Relaxed surfaces of Mn5O8 (C2/m)

Miller indices refer to the conventional cell with roughly a = 10.3 Å, b = 5.7 Å, c = 4.9 Å, beta = 109.4°. A slab's termination, or an adsorbate's site, needn't be the most stable one. Unless it was free, the lattice is the bulk crystal's, which may come from another functional.

A (31-1) slab (30 Mn and 48 O atoms), relaxed in r2SCAN+U:
78
Lattice="7.5249 0 0 -0.2624 12.9789 0 0 0 22.0069" pbc="T T F"
O 7.334 1.964 5.899
O 7.202 8.453 5.899
O 6.712 4.69 6.166
O 6.579 11.178 6.165
O 4.719 1.527 6.258
Mn 5.883 3.004 6.349
O 4.587 8.016 6.26
Mn 5.751 9.493 6.35
O 4.297 3.996 6.495
O 4.165 10.485 6.496
Mn 3.208 2.499 6.829
Mn 5.073 6.026 6.826
Mn 3.076 8.988 6.829
Mn 4.942 12.516 6.827
O 2.127 0.887 7.194
O 1.995 7.376 7.195
O 1.525 3.411 7.406
Mn 0.487 5.024 7.411
O 1.394 9.9 7.405
Mn 0.355 11.511 7.41
Mn 0.489 1.804 7.533
Mn 0.358 8.293 7.534
O 7.107 0.111 7.897
O 6.976 6.601 7.898
O 6.509 2.835 8.042
O 6.376 9.325 8.043
O 4.118 6.115 8.684
O 3.986 12.604 8.684
O 3.533 2.243 8.912
O 3.402 8.733 8.914
Mn 2.738 0.607 9.039
Mn 2.607 7.097 9.04
O 1.374 5.507 9.102
O 1.242 11.996 9.102
O 1.062 1.554 9.455
O 0.931 8.044 9.457
Mn 5.289 2.907 9.747
Mn 5.158 9.399 9.749
Mn 7.522 0 9.753
Mn 2.099 3.583 9.758
Mn 7.391 6.491 9.754
Mn 1.968 10.074 9.76
O 6.326 4.938 10.052
O 6.195 11.427 10.051
O 6.014 0.985 10.405
O 5.883 7.475 10.405
Mn 4.651 5.884 10.467
Mn 4.519 12.374 10.468
O 3.855 4.248 10.594
O 3.723 10.739 10.595
O 3.271 0.377 10.823
O 3.14 6.866 10.824
O 0.881 3.657 11.464
O 0.749 10.146 11.464
O 0.281 6.38 11.61
O 0.149 12.869 11.61
Mn 6.899 4.687 11.974
Mn 6.767 11.177 11.974
Mn 6.902 1.468 12.096
O 5.863 3.082 12.102
Mn 6.769 7.958 12.096
O 5.73 9.571 12.099
O 5.262 5.605 12.313
O 5.13 12.095 12.313
Mn 2.314 0.463 12.68
Mn 4.18 3.993 12.677
Mn 2.181 6.953 12.68
Mn 4.048 10.482 12.677
O 3.091 2.496 13.01
O 2.959 8.985 13.008
Mn 1.505 3.488 13.158
Mn 1.373 9.976 13.158
O 2.537 11.453 13.249
O 0.677 1.801 13.342
O 2.67 4.964 13.25
O 0.545 8.292 13.342
O 0.054 4.528 13.608
O -0.079 11.016 13.608

A (31-1) slab with H2O added as an adsorbate (2 H, 30 Mn and 49 O atoms), relaxed in r2SCAN+U with the first 26 atoms held:
81
Lattice="7.5249 0 0 -0.2624 12.9789 0 0 0 22.0069" pbc="T T F"
O 7.334 1.964 5.899
O 7.202 8.453 5.899
O 6.712 4.69 6.166
O 6.579 11.178 6.165
O 4.719 1.527 6.258
Mn 5.883 3.004 6.349
O 4.587 8.016 6.26
Mn 5.751 9.493 6.35
O 4.297 3.996 6.495
O 4.165 10.485 6.496
Mn 3.208 2.499 6.829
Mn 5.073 6.026 6.826
Mn 3.076 8.988 6.829
Mn 4.942 12.516 6.827
O 2.127 0.887 7.194
O 1.995 7.376 7.195
O 1.525 3.411 7.406
Mn 0.487 5.024 7.411
O 1.394 9.9 7.405
Mn 0.355 11.511 7.41
Mn 0.489 1.804 7.533
Mn 0.358 8.293 7.534
O 7.107 0.111 7.897
O 6.976 6.601 7.898
O 6.509 2.835 8.042
O 6.376 9.325 8.043
O 4.108 6.076 8.675
O 4.002 12.659 8.722
O 3.513 2.267 8.95
O 3.408 8.729 8.898
Mn 2.616 7.088 9.03
Mn 2.726 0.625 9.066
O 1.39 5.512 9.09
O 1.228 11.988 9.111
O 0.945 8.047 9.435
O 1.049 1.533 9.464
Mn -0.12 6.491 9.73
Mn 5.145 9.399 9.719
Mn 1.93 10.049 9.743
Mn 5.287 2.929 9.79
Mn 2.114 3.612 9.833
Mn 7.247 12.973 9.752
O 6.332 4.948 10.024
O 6.156 11.44 10.083
O 5.892 7.48 10.346
O 6.063 1.028 10.468
Mn 4.678 5.893 10.453
O 3.693 10.746 10.55
Mn 4.479 12.397 10.508
O 3.886 4.266 10.708
O 3.164 6.888 10.799
O 3.218 0.38 10.879
O 0.813 3.552 11.377
O 0.632 10.059 11.438
O 0.338 6.389 11.552
O 0.16 12.838 11.665
Mn 7.025 4.674 11.948
Mn 7.175 1.667 11.995
Mn 6.683 11.118 11.981
Mn 6.662 7.832 12.109
O 5.655 9.506 12.091
O 5.92 3.157 12.203
O 5.39 5.776 12.281
O 5.043 12.002 12.354
Mn 2.151 6.963 12.627
Mn 3.965 10.371 12.605
Mn 2.054 0.129 12.8
Mn 4.363 4.254 12.851
O 2.863 8.896 12.972
Mn 1.244 9.839 13.124
O 2.392 11.308 13.08
O 1.007 1.739 13.28
O 2.798 5.19 13.304
O 0.417 8.208 13.372
Mn 1.695 3.635 13.465
H 4.26 0.05 13.551
O 0.132 4.618 13.601
O -0.148 10.94 13.609
H 3.593 1.912 13.793
O 3.447 2.937 13.778
O 3.487 0.537 13.891

A (31-1) slab with H2O added as an adsorbate (2 H, 30 Mn and 49 O atoms), relaxed in r2SCAN+U with the first 26 atoms held:
81
Lattice="7.5249 0 0 -0.2624 12.9789 0 0 0 22.0069" pbc="T T F"
O 7.334 1.964 5.899
O 7.202 8.453 5.899
O 6.712 4.69 6.166
O 6.579 11.178 6.165
O 4.719 1.527 6.258
Mn 5.883 3.004 6.349
O 4.587 8.016 6.26
Mn 5.751 9.493 6.35
O 4.297 3.996 6.495
O 4.165 10.485 6.496
Mn 3.208 2.499 6.829
Mn 5.073 6.026 6.826
Mn 3.076 8.988 6.829
Mn 4.942 12.516 6.827
O 2.127 0.887 7.194
O 1.995 7.376 7.195
O 1.525 3.411 7.406
Mn 0.487 5.024 7.411
O 1.394 9.9 7.405
Mn 0.355 11.511 7.41
Mn 0.489 1.804 7.533
Mn 0.358 8.293 7.534
O 7.107 0.111 7.897
O 6.976 6.601 7.898
O 6.509 2.835 8.042
O 6.376 9.325 8.043
O 4.12 6.121 8.681
O 3.988 12.604 8.683
O 3.524 2.245 8.917
O 3.4 8.735 8.912
Mn 2.738 0.609 9.037
Mn 2.607 7.096 9.038
O 1.372 5.503 9.108
O 1.242 11.996 9.101
O 1.062 1.554 9.457
O 0.93 8.042 9.457
Mn 5.282 2.911 9.743
Mn 5.156 9.394 9.747
Mn 7.523 0.003 9.751
Mn 2.075 3.575 9.805
Mn 7.392 6.486 9.756
Mn 1.969 10.075 9.756
O 6.328 4.933 10.057
O 6.198 11.429 10.056
O 6.016 0.99 10.401
O 5.885 7.475 10.408
Mn 4.651 5.885 10.466
Mn 4.521 12.376 10.465
O 3.85 4.253 10.579
O 3.726 10.739 10.594
O 3.273 0.374 10.817
O 3.143 6.872 10.82
O 0.876 3.636 11.52
O 0.751 10.152 11.466
O 0.277 6.374 11.616
O 0.151 12.878 11.61
Mn 6.896 4.679 11.982
Mn 6.768 11.182 11.976
Mn 6.905 1.483 12.089
O 5.847 3.083 12.109
Mn 6.77 7.958 12.096
O 5.734 9.575 12.105
O 5.244 5.601 12.307
O 5.13 12.097 12.314
Mn 2.304 0.479 12.653
Mn 4.146 3.992 12.659
Mn 2.179 6.957 12.664
Mn 4.048 10.488 12.674
O 3.056 2.49 12.945
O 2.961 8.99 13.014
O 2.649 4.978 13.242
Mn 1.376 9.982 13.156
O 2.538 11.461 13.249
Mn 1.48 3.493 13.265
O 0.548 8.293 13.344
O 0.625 1.78 13.407
O 0 4.557 13.643
O -0.075 11.02 13.613
O 1.613 3.299 15.331
H 1.09 2.482 15.387
H 1.009 4.009 15.597

A (31-1) slab with H2O added as an adsorbate (2 H, 30 Mn and 49 O atoms), relaxed in r2SCAN+U with the first 26 atoms held:
81
Lattice="7.5249 0 0 -0.2624 12.9789 0 0 0 22.0069" pbc="T T F"
O 7.334 1.964 5.899
O 7.202 8.453 5.899
O 6.712 4.69 6.166
O 6.579 11.178 6.165
O 4.719 1.527 6.258
Mn 5.883 3.004 6.349
O 4.587 8.016 6.26
Mn 5.751 9.493 6.35
O 4.297 3.996 6.495
O 4.165 10.485 6.496
Mn 3.208 2.499 6.829
Mn 5.073 6.026 6.826
Mn 3.076 8.988 6.829
Mn 4.942 12.516 6.827
O 2.127 0.887 7.194
O 1.995 7.376 7.195
O 1.525 3.411 7.406
Mn 0.487 5.024 7.411
O 1.394 9.9 7.405
Mn 0.355 11.511 7.41
Mn 0.489 1.804 7.533
Mn 0.358 8.293 7.534
O 7.107 0.111 7.897
O 6.976 6.601 7.898
O 6.509 2.835 8.042
O 6.376 9.325 8.043
O 4.114 6.11 8.685
O 3.985 12.601 8.685
O 3.534 2.243 8.911
O 3.401 8.732 8.916
Mn 2.74 0.607 9.038
Mn 2.605 7.096 9.041
O 1.373 5.504 9.103
O 1.244 11.999 9.1
O 1.065 1.557 9.454
O 0.929 8.04 9.459
Mn 0 0.009 9.749
Mn 5.287 2.906 9.746
Mn 2.098 3.583 9.758
Mn 7.39 6.485 9.753
Mn 5.154 9.398 9.763
Mn 1.989 10.084 9.764
O 6.324 4.93 10.054
O 6.204 11.431 10.053
O 6.019 0.992 10.403
O 5.881 7.464 10.403
Mn 4.648 5.879 10.467
Mn 4.514 12.367 10.473
O 3.851 4.244 10.598
O 3.734 10.742 10.611
O 3.271 0.378 10.824
O 3.139 6.864 10.825
O 0.873 3.646 11.468
O 0.766 10.172 11.46
O 0.279 6.37 11.611
O 0.154 12.875 11.607
Mn 6.771 11.184 11.946
Mn 6.894 4.683 11.976
Mn 6.899 1.471 12.093
O 5.856 3.078 12.11
Mn 6.768 7.952 12.089
O 5.755 9.573 12.056
O 5.258 5.602 12.314
O 5.147 12.107 12.309
Mn 2.312 0.466 12.674
Mn 4.174 3.991 12.679
Mn 2.177 6.954 12.674
Mn 4.083 10.489 12.789
O 3.088 2.492 13.021
O 2.944 8.992 12.987
Mn 1.384 9.978 13.149
Mn 1.5 3.484 13.161
O 2.662 4.963 13.248
O 0.545 8.297 13.334
O 2.521 11.465 13.272
O 0.671 1.797 13.351
O 0.051 4.523 13.613
O -0.1 11.009 13.619
H 6.088 10.615 14.505
O 5.14 10.434 14.761
H 4.884 11.133 15.368

A (31-1) slab with H2O added as an adsorbate (2 H, 30 Mn and 49 O atoms), relaxed in r2SCAN+U with the first 26 atoms held:
81
Lattice="7.5249 0 0 -0.2624 12.9789 0 0 0 22.0069" pbc="T T F"
O 7.334 1.964 5.899
O 7.202 8.453 5.899
O 6.712 4.69 6.166
O 6.579 11.178 6.165
O 4.719 1.527 6.258
Mn 5.883 3.004 6.349
O 4.587 8.016 6.26
Mn 5.751 9.493 6.35
O 4.297 3.996 6.495
O 4.165 10.485 6.496
Mn 3.208 2.499 6.829
Mn 5.073 6.026 6.826
Mn 3.076 8.988 6.829
Mn 4.942 12.516 6.827
O 2.127 0.887 7.194
O 1.995 7.376 7.195
O 1.525 3.411 7.406
Mn 0.487 5.024 7.411
O 1.394 9.9 7.405
Mn 0.355 11.511 7.41
Mn 0.489 1.804 7.533
Mn 0.358 8.293 7.534
O 7.107 0.111 7.897
O 6.976 6.601 7.898
O 6.509 2.835 8.042
O 6.376 9.325 8.043
O 4.134 6.139 8.686
O 3.958 12.551 8.704
O 3.537 2.233 8.908
O 3.388 8.778 8.942
Mn 2.732 0.6 9.04
Mn 2.616 7.11 9.043
O 1.389 5.508 9.094
O 1.237 11.996 9.106
O 0.939 8.029 9.449
O 1.055 1.551 9.455
Mn 5.288 2.916 9.744
Mn -0.124 6.485 9.75
Mn 7.253 12.976 9.744
Mn 2.107 3.587 9.754
Mn 5.158 9.384 9.772
Mn 1.906 10.052 9.827
O 6.143 11.444 10.03
O 6.334 4.936 10.053
O 5.999 0.982 10.394
O 5.909 7.479 10.403
Mn 4.664 5.892 10.471
Mn 4.516 12.402 10.497
O 3.862 4.254 10.584
O 3.266 0.408 10.826
O 3.152 6.872 10.824
O 3.674 10.745 10.805
O 0.591 10.065 11.344
O 0.892 3.667 11.46
O 0.299 6.387 11.602
O 0.157 12.857 11.593
Mn 6.783 11.145 11.921
Mn 6.906 4.694 11.973
O 5.68 9.597 12.036
Mn 6.9 1.456 12.091
O 5.876 3.078 12.095
Mn 6.866 8.032 12.051
O 5.264 5.592 12.31
O 5.129 12.144 12.299
Mn 2.313 0.484 12.665
Mn 4.187 3.991 12.671
Mn 2.191 6.972 12.673
Mn 4.04 10.534 12.652
O 3.001 9.035 12.921
O 3.098 2.495 13.018
Mn 1.512 3.494 13.152
O 2.676 4.964 13.243
O 0.677 1.798 13.33
Mn 1.392 9.969 13.328
O 2.598 11.506 13.27
O 0.565 8.244 13.394
O 0.062 4.524 13.608
O -0.185 11.004 13.631
H 5.943 10.652 14.275
O 4.948 10.472 14.461
H 4.623 11.211 14.987

A (31-1) slab (30 Mn and 48 O atoms), relaxed in r2SCAN+U with the first 26 atoms held:
78
Lattice="7.5249 0 0 -0.2624 12.9789 0 0 0 22.0069" pbc="T T F"
O 7.334 1.964 5.899
O 7.202 8.453 5.899
O 6.712 4.69 6.166
O 6.579 11.178 6.165
O 4.719 1.527 6.258
Mn 5.883 3.004 6.349
O 4.587 8.016 6.26
Mn 5.751 9.493 6.35
O 4.297 3.996 6.495
O 4.165 10.485 6.496
Mn 3.208 2.499 6.829
Mn 5.073 6.026 6.826
Mn 3.076 8.988 6.829
Mn 4.942 12.516 6.827
O 2.127 0.887 7.194
O 1.995 7.376 7.195
O 1.525 3.411 7.406
Mn 0.487 5.024 7.411
O 1.394 9.9 7.405
Mn 0.355 11.511 7.41
Mn 0.489 1.804 7.533
Mn 0.358 8.293 7.534
O 7.107 0.111 7.897
O 6.976 6.601 7.898
O 6.509 2.835 8.042
O 6.376 9.325 8.043
O 4.134 6.145 8.689
O 3.963 12.563 8.701
O 3.535 2.235 8.912
O 3.386 8.778 8.941
Mn 2.73 0.603 9.042
Mn 2.615 7.11 9.045
O 1.387 5.511 9.096
O 1.235 11.993 9.108
O 0.938 8.031 9.444
O 1.054 1.548 9.457
Mn 5.288 2.923 9.747
Mn 2.107 3.588 9.758
Mn -0.127 6.49 9.754
Mn 5.17 9.38 9.753
Mn 1.862 10.036 9.803
Mn 7.253 12.968 9.752
O 6.137 11.441 10.03
O 6.331 4.944 10.054
O 5.994 0.979 10.4
O 5.909 7.491 10.409
Mn 4.662 5.9 10.477
Mn 4.532 12.418 10.486
O 3.862 4.261 10.584
O 3.686 10.733 10.744
O 3.266 0.401 10.825
O 3.149 6.882 10.828
O 0.578 10.034 11.352
O 0.895 3.678 11.46
O 0.297 6.394 11.603
O 0.149 12.857 11.596
Mn 6.907 4.7 11.974
Mn 6.781 11.133 11.97
Mn 6.897 1.453 12.103
O 5.877 3.08 12.089
Mn 6.867 8.043 12.067
O 5.666 9.593 12.111
O 5.263 5.595 12.312
O 5.101 12.111 12.305
Mn 3.983 10.52 12.54
Mn 2.309 0.488 12.671
Mn 4.19 3.992 12.673
Mn 2.183 6.957 12.687
O 3.096 2.499 13.004
O 3.046 9.037 12.998
Mn 1.513 3.497 13.152
O 2.679 4.965 13.249
O 2.606 11.494 13.218
O 0.68 1.804 13.327
Mn 1.39 9.973 13.341
O 0.571 8.239 13.402
O 0.063 4.53 13.607
O -0.11 11.045 13.613

A (31-1) slab with NH3 added as an adsorbate (3 H, 30 Mn, 1 N and 48 O atoms), relaxed in r2SCAN+U with the first 26 atoms held:
82
Lattice="7.5249 0 0 -0.2624 12.9789 0 0 0 22.0069" pbc="T T F"
O 7.334 1.964 5.899
O 7.202 8.453 5.899
O 6.712 4.69 6.166
O 6.579 11.178 6.165
O 4.719 1.527 6.258
Mn 5.883 3.004 6.349
O 4.587 8.016 6.26
Mn 5.751 9.493 6.35
O 4.297 3.996 6.495
O 4.165 10.485 6.496
Mn 3.208 2.499 6.829
Mn 5.073 6.026 6.826
Mn 3.076 8.988 6.829
Mn 4.942 12.516 6.827
O 2.127 0.887 7.194
O 1.995 7.376 7.195
O 1.525 3.411 7.406
Mn 0.487 5.024 7.411
O 1.394 9.9 7.405
Mn 0.355 11.511 7.41
Mn 0.489 1.804 7.533
Mn 0.358 8.293 7.534
O 7.107 0.111 7.897
O 6.976 6.601 7.898
O 6.509 2.835 8.042
O 6.376 9.325 8.043
O 4.107 6.109 8.683
O 3.994 12.6 8.676
O 3.538 2.239 8.901
O 3.405 8.726 8.919
Mn 2.748 0.605 9.032
Mn 2.595 7.093 9.04
O 1.358 5.506 9.112
O 1.255 12.001 9.092
O 1.073 1.559 9.448
O 0.922 8.04 9.462
Mn 0.015 0.008 9.746
Mn 5.283 2.9 9.737
Mn 2.075 3.572 9.75
Mn 1.995 10.08 9.742
Mn 7.371 6.492 9.774
Mn 5.176 9.374 9.77
O 6.224 11.437 10.042
O 6.308 4.919 10.051
O 6.03 0.986 10.387
Mn 4.63 5.86 10.464
O 5.854 7.445 10.455
Mn 4.542 12.38 10.453
O 3.826 4.222 10.578
O 3.749 10.746 10.592
O 3.293 0.381 10.814
O 3.122 6.849 10.823
O 0.824 10.213 11.446
O 0.854 3.625 11.474
O 0.24 6.343 11.635
O 0.18 12.888 11.599
Mn 6.866 4.65 11.969
Mn 6.819 11.186 11.951
Mn 6.883 1.444 12.102
O 5.829 3.042 12.096
O 5.777 9.612 12.055
Mn 6.698 7.9 12.222
O 5.215 5.529 12.302
O 5.179 12.127 12.298
Mn 2.142 6.916 12.637
Mn 2.317 0.457 12.668
Mn 4.138 3.943 12.651
Mn 4.105 10.522 12.664
O 3.047 2.461 13.016
O 3.051 9.007 13.044
Mn 1.442 9.991 13.129
Mn 1.465 3.462 13.172
O 2.643 4.935 13.254
O 0.646 8.303 13.287
O 2.592 11.478 13.256
O 0.635 1.787 13.372
O 0.009 4.506 13.618
O -0.026 10.998 13.596
H 4.613 7.929 14.046
N 5.578 7.609 14.12
H 5.584 6.644 14.428
H 6.055 8.175 14.813

A (31-1) slab with NH3 added as an adsorbate (3 H, 30 Mn, 1 N and 48 O atoms), relaxed in r2SCAN+U with the first 26 atoms held:
82
Lattice="7.5249 0 0 -0.2624 12.9789 0 0 0 22.0069" pbc="T T F"
O 7.334 1.964 5.899
O 7.202 8.453 5.899
O 6.712 4.69 6.166
O 6.579 11.178 6.165
O 4.719 1.527 6.258
Mn 5.883 3.004 6.349
O 4.587 8.016 6.26
Mn 5.751 9.493 6.35
O 4.297 3.996 6.495
O 4.165 10.485 6.496
Mn 3.208 2.499 6.829
Mn 5.073 6.026 6.826
Mn 3.076 8.988 6.829
Mn 4.942 12.516 6.827
O 2.127 0.887 7.194
O 1.995 7.376 7.195
O 1.525 3.411 7.406
Mn 0.487 5.024 7.411
O 1.394 9.9 7.405
Mn 0.355 11.511 7.41
Mn 0.489 1.804 7.533
Mn 0.358 8.293 7.534
O 7.107 0.111 7.897
O 6.976 6.601 7.898
O 6.509 2.835 8.042
O 6.376 9.325 8.043
O 4.117 6.113 8.701
O 3.982 12.605 8.674
O 3.534 2.244 8.907
O 3.399 8.731 8.921
Mn 2.735 0.609 9.033
O 1.373 5.508 9.107
Mn 2.606 7.094 9.057
O 1.241 11.997 9.098
O 1.061 1.554 9.452
O 0.928 8.046 9.46
Mn 7.521 0.002 9.745
Mn 5.294 2.908 9.738
Mn 5.152 9.399 9.748
Mn 2.105 3.589 9.754
Mn 7.392 6.492 9.764
Mn 1.963 10.073 9.752
O 6.188 11.432 10.039
O 6.336 4.937 10.073
O 6.013 0.988 10.393
O 5.879 7.473 10.407
Mn 4.647 5.881 10.487
Mn 4.514 12.383 10.454
O 3.867 4.234 10.592
O 3.714 10.75 10.587
O 3.268 0.382 10.811
O 3.133 6.855 10.851
O 0.887 3.647 11.456
O 0.735 10.163 11.452
O 0.283 6.395 11.631
O 0.15 12.865 11.594
Mn 6.919 4.693 11.987
Mn 6.752 11.193 11.958
Mn 6.9 1.453 12.091
O 5.891 3.07 12.106
Mn 6.761 7.987 12.084
O 5.711 9.589 12.082
O 5.267 5.578 12.332
O 5.123 12.117 12.301
Mn 2.309 0.451 12.668
Mn 4.203 3.928 12.656
Mn 4.033 10.508 12.665
Mn 2.218 6.971 12.795
O 3.103 2.424 12.996
O 2.941 9.024 13.006
Mn 1.527 3.438 13.137
Mn 1.351 10.012 13.145
O 2.709 4.862 13.232
O 0.667 1.771 13.345
O 2.528 11.476 13.26
O 0.471 8.37 13.36
O 0.1 4.517 13.625
O -0.094 11.058 13.597
N 2.017 6.75 15.031
H 1.24 6.094 15.053
H 2.792 6.317 15.516
H 1.735 7.585 15.528

A (31-1) slab with NH3 added as an adsorbate (3 H, 30 Mn, 1 N and 48 O atoms), relaxed in r2SCAN+U with the first 26 atoms held:
82
Lattice="7.5249 0 0 -0.2624 12.9789 0 0 0 22.0069" pbc="T T F"
O 7.334 1.964 5.899
O 7.202 8.453 5.899
O 6.712 4.69 6.166
O 6.579 11.178 6.165
O 4.719 1.527 6.258
Mn 5.883 3.004 6.349
O 4.587 8.016 6.26
Mn 5.751 9.493 6.35
O 4.297 3.996 6.495
O 4.165 10.485 6.496
Mn 3.208 2.499 6.829
Mn 5.073 6.026 6.826
Mn 3.076 8.988 6.829
Mn 4.942 12.516 6.827
O 2.127 0.887 7.194
O 1.995 7.376 7.195
O 1.525 3.411 7.406
Mn 0.487 5.024 7.411
O 1.394 9.9 7.405
Mn 0.355 11.511 7.41
Mn 0.489 1.804 7.533
Mn 0.358 8.293 7.534
O 7.107 0.111 7.897
O 6.976 6.601 7.898
O 6.509 2.835 8.042
O 6.376 9.325 8.043
O 4.124 6.12 8.676
O 3.997 12.616 8.688
O 3.509 2.252 8.921
O 3.401 8.733 8.915
Mn 2.74 0.61 9.04
Mn 2.61 7.093 9.035
O 1.377 5.505 9.104
O 1.245 11.994 9.099
O 1.062 1.551 9.458
O 0.933 8.041 9.457
Mn 5.267 2.88 9.738
Mn -0.123 6.494 9.749
Mn 5.16 9.4 9.749
Mn 0.002 0.001 9.754
Mn 1.975 10.077 9.762
Mn 2.044 3.571 9.854
O 6.342 4.92 10.072
O 6.2 11.432 10.058
O 6.032 1.003 10.415
O 5.889 7.471 10.399
Mn 4.649 5.887 10.462
Mn 4.527 12.381 10.475
O 3.858 4.248 10.578
O 3.731 10.742 10.591
O 3.28 0.383 10.825
O 3.142 6.863 10.818
O 0.828 3.634 11.524
O 0.756 10.148 11.462
O 0.289 6.366 11.604
O 0.168 12.875 11.607
Mn 6.905 4.671 11.919
Mn 6.774 11.182 11.978
Mn 6.99 1.529 12.073
Mn 6.772 7.949 12.093
O 5.743 9.567 12.098
O 5.87 3.107 12.162
O 5.25 5.616 12.293
O 5.131 12.08 12.317
Mn 2.321 0.459 12.68
Mn 4.159 4.01 12.653
Mn 2.196 6.94 12.683
Mn 4.056 10.472 12.675
O 3.112 2.488 12.997
O 2.965 8.972 13.003
Mn 1.379 9.968 13.153
O 2.693 4.98 13.283
O 0.548 8.28 13.338
O 2.545 11.44 13.252
O 0.677 1.757 13.413
Mn 1.58 3.435 13.457
O -0.068 11.006 13.613
O 0.025 4.669 13.688
H 7.003 4.363 14.42
N 1.705 3.351 15.348
H 1.882 2.392 15.639
H 2.509 3.9 15.645

A (31-1) slab with NH3 added as an adsorbate (3 H, 30 Mn, 1 N and 48 O atoms), relaxed in r2SCAN+U with the first 26 atoms held:
82
Lattice="7.5249 0 0 -0.2624 12.9789 0 0 0 22.0069" pbc="T T F"
O 7.334 1.964 5.899
O 7.202 8.453 5.899
O 6.712 4.69 6.166
O 6.579 11.178 6.165
O 4.719 1.527 6.258
Mn 5.883 3.004 6.349
O 4.587 8.016 6.26
Mn 5.751 9.493 6.35
O 4.297 3.996 6.495
O 4.165 10.485 6.496
Mn 3.208 2.499 6.829
Mn 5.073 6.026 6.826
Mn 3.076 8.988 6.829
Mn 4.942 12.516 6.827
O 2.127 0.887 7.194
O 1.995 7.376 7.195
O 1.525 3.411 7.406
Mn 0.487 5.024 7.411
O 1.394 9.9 7.405
Mn 0.355 11.511 7.41
Mn 0.489 1.804 7.533
Mn 0.358 8.293 7.534
O 7.107 0.111 7.897
O 6.976 6.601 7.898
O 6.509 2.835 8.042
O 6.376 9.325 8.043
O 4.116 6.112 8.689
O 3.985 12.6 8.685
O 3.533 2.244 8.915
O 3.402 8.734 8.912
Mn 2.738 0.608 9.039
Mn 2.609 7.096 9.04
O 1.374 5.511 9.102
O 1.243 11.993 9.101
O 1.062 1.55 9.458
O 0.932 8.048 9.455
Mn 5.155 9.395 9.747
Mn 7.261 12.975 9.75
Mn 5.285 2.914 9.764
Mn 2.12 3.598 9.765
Mn 7.39 6.498 9.751
Mn 1.967 10.073 9.757
O 6.329 4.943 10.053
O 6.194 11.421 10.055
O 6.015 0.976 10.397
O 5.886 7.481 10.407
Mn 4.644 5.876 10.478
Mn 4.519 12.373 10.467
O 3.864 4.251 10.615
O 3.72 10.737 10.599
O 3.273 0.379 10.824
O 3.139 6.87 10.825
O 0.889 3.668 11.452
O 0.744 10.139 11.47
O 0.284 6.387 11.606
O 0.153 12.863 11.607
Mn 6.9 4.691 11.954
Mn 6.765 11.177 11.976
Mn 6.912 1.472 12.076
O 5.887 3.077 12.06
Mn 6.771 7.965 12.092
O 5.727 9.572 12.111
O 5.276 5.608 12.322
O 5.129 12.095 12.316
Mn 2.306 0.469 12.668
Mn 2.173 6.958 12.668
Mn 4.044 10.484 12.678
Mn 4.214 3.999 12.808
O 3.081 2.497 13.02
O 2.957 8.987 13.023
Mn 1.513 3.497 13.142
Mn 1.371 9.978 13.162
O 0.67 1.808 13.343
O 2.637 4.984 13.258
O 2.535 11.458 13.256
O 0.541 8.292 13.353
O 0.051 4.53 13.608
O -0.078 11.019 13.615
H 6.1 4.142 14.74
N 5.108 3.913 14.872
H 5.044 2.992 15.292
H 4.704 4.577 15.523

A (31-1) slab with NH3 added as an adsorbate (3 H, 30 Mn, 1 N and 48 O atoms), relaxed in r2SCAN+U with the first 26 atoms held:
82
Lattice="7.5249 0 0 -0.2624 12.9789 0 0 0 22.0069" pbc="T T F"
O 7.334 1.964 5.899
O 7.202 8.453 5.899
O 6.712 4.69 6.166
O 6.579 11.178 6.165
O 4.719 1.527 6.258
Mn 5.883 3.004 6.349
O 4.587 8.016 6.26
Mn 5.751 9.493 6.35
O 4.297 3.996 6.495
O 4.165 10.485 6.496
Mn 3.208 2.499 6.829
Mn 5.073 6.026 6.826
Mn 3.076 8.988 6.829
Mn 4.942 12.516 6.827
O 2.127 0.887 7.194
O 1.995 7.376 7.195
O 1.525 3.411 7.406
Mn 0.487 5.024 7.411
O 1.394 9.9 7.405
Mn 0.355 11.511 7.41
Mn 0.489 1.804 7.533
Mn 0.358 8.293 7.534
O 7.107 0.111 7.897
O 6.976 6.601 7.898
O 6.509 2.835 8.042
O 6.376 9.325 8.043
O 4.092 6.065 8.707
O 4.004 12.629 8.688
O 3.521 2.284 8.938
O 3.405 8.724 8.91
Mn 2.748 0.621 9.041
Mn 2.601 7.09 9.042
O 1.368 5.507 9.108
O 1.257 11.997 9.093
O 1.072 1.538 9.446
O 0.924 8.041 9.456
Mn 7.382 6.486 9.747
Mn 5.156 9.404 9.745
Mn -0.255 12.976 9.747
Mn 5.288 2.903 9.772
Mn 2.043 3.567 9.824
Mn 1.976 10.076 9.754
O 6.274 4.954 10.036
O 6.203 11.429 10.057
O 6.044 0.998 10.401
O 5.867 7.472 10.399
Mn 4.646 5.905 10.501
Mn 4.533 12.387 10.472
O 3.731 10.748 10.586
O 3.283 0.387 10.824
O 3.814 4.249 10.79
O 3.135 6.895 10.827
O 0.714 3.552 11.338
O 0.761 10.163 11.462
O 0.288 6.372 11.591
O 0.171 12.881 11.6
Mn 6.922 4.655 11.937
Mn 7.016 1.561 12.037
Mn 6.775 11.189 11.974
O 5.816 3.107 12.073
Mn 6.768 7.948 12.091
O 5.745 9.571 12.096
O 5.262 5.647 12.314
O 5.132 12.085 12.314
Mn 2.315 0.477 12.667
Mn 4.174 4.047 12.667
Mn 2.174 6.974 12.659
Mn 4.056 10.483 12.669
O 3.153 2.533 12.966
O 2.965 8.988 13.019
O 2.721 5.02 13.245
Mn 1.38 9.986 13.154
Mn 1.533 3.484 13.316
O 0.544 8.292 13.333
O 2.547 11.457 13.252
O 0.692 1.756 13.405
O 0.006 4.548 13.617
O -0.069 11.019 13.612
H 5.985 4.162 14.437
N 4.967 3.981 14.54
H 4.81 3.066 14.946
H 4.534 4.687 15.123
